Relaxed crystal structures

Cs7YbHg4Ge4Te16 (P1), relaxed in HSEsol:
{"group": "P1", "cell": {"a": 11.386, "b": 11.711, "c": 11.683, "alpha": 100.67, "beta": 66.14, "gamma": 64.96}, "sites": [["Yb", "1a", 0.5035, 0.4507, 0.5443], ["Cs", "1a", 0.4886, 0.2569, 0.2456], ["Cs", "1a", -0.0023, 0.2497, 0.7544], ["Cs", "1a", 0.0054, -0.0065, 0.4991], ["Cs", "1a", 0.5, 0.0002, -0.0026], ["Cs", "1a", 0.486, 0.7652, 0.7558], ["Cs", "1a", 0.0041, 0.7417, 0.2586], ["Cs", "1a", -0.0093, 0.5034, 0.0082], ["Hg", "1a", -0.0046, -0.006, 0.0005], ["Hg", "1a", 0.5016, 0.7566, 0.2452], ["Hg", "1a", -0.08, 0.4778, 0.5316], ["Hg", "1a", 0.5027, 0.2475, 0.7539], ["Ge", "1a", -0.0232, 0.2416, 0.2537], ["Ge", "1a", 0.5018, 0.0073, 0.4956], ["Ge", "1a", 0.039, 0.7342, 0.7304], ["Ge", "1a", 0.4995, 0.5097, 0.0001], ["Te", "1a", 0.6594, 0.9583, 0.6132], ["Te", "1a", 0.6637, 0.8945, 0.2262], ["Te", "1a", 0.7744, 0.5128, 0.3771], ["Te", "1a", 0.8165, 0.1312, 0.3047], ["Te", "1a", 0.1788, 0.6853, 0.8621], ["Te", "1a", 0.253, 0.6347, 0.4784], ["Te", "1a", 0.3405, 0.2833, 0.612], ["Te", "1a", 0.3504, 0.8887, 0.5383], ["Te", "1a", 0.6537, 0.4609, 0.1261], ["Te", "1a", 0.6621, 0.3909, 0.7163], ["Te", "1a", 0.8523, 0.0055, 0.8528], ["Te", "1a", 0.8632, 0.6365, 0.7757], ["Te", "1a", 0.1501, 0.1954, 0.3549], ["Te", "1a", 0.1428, 0.1379, 0.9856], ["Te", "1a", 0.3321, 0.787, 0.1155], ["Te", "1a", 0.3432, 0.3881, 0.0387]]}

Cs7SrHg4Ge4Te16 (P1), relaxed in HSEsol:
{"group": "P1", "cell": {"a": 11.396, "b": 11.459, "c": 11.603, "alpha": 100.44, "beta": 65.92, "gamma": 65.82}, "sites": [["Sr", "1a", 0.4959, 0.4925, 0.5223], ["Cs", "1a", 0.4979, 0.2477, 0.2451], ["Cs", "1a", 0.0094, 0.2454, 0.7472], ["Cs", "1a", -0.0006, 0.0009, 0.5009], ["Cs", "1a", 0.5031, -0.0019, 0.0043], ["Cs", "1a", 0.495, 0.7645, 0.7618], ["Cs", "1a", -0.0019, 0.7494, 0.2561], ["Cs", "1a", -0.0077, 0.5069, 0.0062], ["Hg", "1a", 0.0025, 0.0018, -0.003], ["Hg", "1a", 0.5019, 0.7496, 0.2508], ["Hg", "1a", 0.0049, 0.5011, 0.5], ["Hg", "1a", 0.5009, 0.247, 0.7495], ["Ge", "1a", -0.0121, 0.2579, 0.2605], ["Ge", "1a", 0.4987, 0.0007, 0.5045], ["Ge", "1a", 0.0093, 0.7466, 0.7485], ["Ge", "1a", 0.4963, 0.5038, -0.0001], ["Te", "1a", 0.6665, 0.9524, 0.6176], ["Te", "1a", 0.6608, 0.8877, 0.2289], ["Te", "1a", 0.8151, 0.5303, 0.3795], ["Te", "1a", 0.819, 0.1536, 0.3087], ["Te", "1a", 0.1777, 0.6935, 0.8541], ["Te", "1a", 0.1845, 0.6302, 0.4784], ["Te", "1a", 0.3401, 0.2906, 0.6129], ["Te", "1a", 0.3454, 0.8655, 0.5443], ["Te", "1a", 0.6589, 0.4502, 0.1118], ["Te", "1a", 0.6562, 0.3955, 0.7263], ["Te", "1a", 0.8442, 0.0203, 0.8606], ["Te", "1a", 0.8467, 0.6352, 0.7925], ["Te", "1a", 0.1569, 0.2052, 0.3642], ["Te", "1a", 0.153, 0.1461, 0.991], ["Te", "1a", 0.3361, 0.7773, 0.1169], ["Te", "1a", 0.3392, 0.3863, 0.0428]]}

Cs7CaHg4Ge4Te16 (P1), relaxed in HSEsol:
{"group": "P1", "cell": {"a": 11.487, "b": 11.684, "c": 11.616, "alpha": 101.06, "beta": 65.16, "gamma": 66.67}, "sites": [["Ca", "1a", 0.5416, 0.4266, 0.5415], ["Cs", "1a", 0.5031, 0.2489, 0.2422], ["Cs", "1a", 0.0043, 0.2529, 0.7445], ["Cs", "1a", 0.0081, -0.0074, 0.4934], ["Cs", "1a", 0.5024, -0.0054, 0], ["Cs", "1a", 0.506, 0.7522, 0.7465], ["Cs", "1a", -0.003, 0.7585, 0.2403], ["Cs", "1a", -0.008, 0.5049, 0.0042], ["Hg", "1a", 0.0719, -0.0392, -0.0966], ["Hg", "1a", 0.4993, 0.754, 0.2547], ["Hg", "1a", -0.0155, 0.4983, 0.4895], ["Hg", "1a", 0.4982, 0.2437, 0.7655], ["Ge", "1a", -0.0189, 0.2404, 0.2538], ["Ge", "1a", 0.5015, 0.0097, 0.5014], ["Ge", "1a", 0.0157, 0.7263, 0.7178], ["Ge", "1a", 0.4928, 0.5087, 0.0086], ["Te", "1a", 0.6631, 0.9579, 0.6147], ["Te", "1a", 0.658, 0.8912, 0.2249], ["Te", "1a", 0.7999, 0.5076, 0.3714], ["Te", "1a", 0.8164, 0.1382, 0.3132], ["Te", "1a", 0.2013, 0.6671, 0.8081], ["Te", "1a", 0.1637, 0.6169, 0.4452], ["Te", "1a", 0.3462, 0.289, 0.6157], ["Te", "1a", 0.3401, 0.8948, 0.5535], ["Te", "1a", 0.6504, 0.4628, 0.1215], ["Te", "1a", 0.6629, 0.3867, 0.7324], ["Te", "1a", 0.8535, -0.0019, 0.8442], ["Te", "1a", 0.8431, 0.627, 0.7872], ["Te", "1a", 0.1479, 0.2052, 0.3559], ["Te", "1a", 0.1552, 0.1365, 0.9802], ["Te", "1a", 0.3416, 0.7758, 0.1136], ["Te", "1a", 0.3298, 0.3968, 0.0573]]}

Cs7NaHg4Ge4Te16 (C2), relaxed in HSEsol:
{"group": "C2", "cell": {"a": 14.657, "b": 18.085, "c": 11.502, "beta": 129.32}, "sites": [["Cs", "2a", 0, 0, 0], ["Cs", "2a", 0, 0.4993, 0], ["Cs", "2b", 0, 0.7517, 0.5], ["Cs", "4c", 0.2431, 0.2497, 0.4995], ["Cs", "4c", 0.2485, 0.0023, 0.9959], ["Na", "2b", 0, 0.3144, 0.5], ["Hg", "2a", 0, 0.2524, 0], ["Hg", "2a", 0, 0.7454, 0], ["Hg", "2b", 0, 0.0003, 0.5], ["Hg", "2b", 0, 0.5109, 0.5], ["Ge", "4c", 0.249, 0.2523, 0.9954], ["Ge", "4c", 0.2498, 1, 0.5008], ["Te", "4c", 0.0571, 0.33, 0.8326], ["Te", "4c", 0.0594, 0.8296, 0.8442], ["Te", "4c", 0.0597, 0.0784, 0.3434], ["Te", "4c", 0.0607, 0.5812, 0.3402], ["Te", "4c", 0.2141, 0.4242, 0.6594], ["Te", "4c", 0.215, 0.1744, 0.1545], ["Te", "4c", 0.217, 0.9199, 0.6579], ["Te", "4c", 0.2233, 0.6744, 0.1684]]}

Cs7RbHg4Ge4Te16 (F222), relaxed in HSEsol:
{"group": "F222", "cell": {"a": 14.718, "b": 17.912, "c": 17.969}, "sites": [["Cs", "4a", 0, 0, 0], ["Cs", "4b", 0, 0, 0.5], ["Cs", "4c", 0.25, 0.25, 0.25], ["Cs", "8e", 0.2498, 0, 0], ["Cs", "8j", 0.5006, 0.25, 0.25], ["Rb", "4d", 0.25, 0.25, 0.75], ["Hg", "8g", 0, 0, 0.2488], ["Hg", "8h", 0.25, 0.25, 0.0003], ["Ge", "8f", 0, 0.2501, 0], ["Ge", "8i", 0.25, 0.501, 0.25], ["Te", "16k", 0.1121, 0.1712, 0.079], ["Te", "16k", 0.1126, 0.1715, 0.5792], ["Te", "16k", 0.1378, 0.0783, 0.3284], ["Te", "16k", 0.1385, 0.081, 0.8281]]}
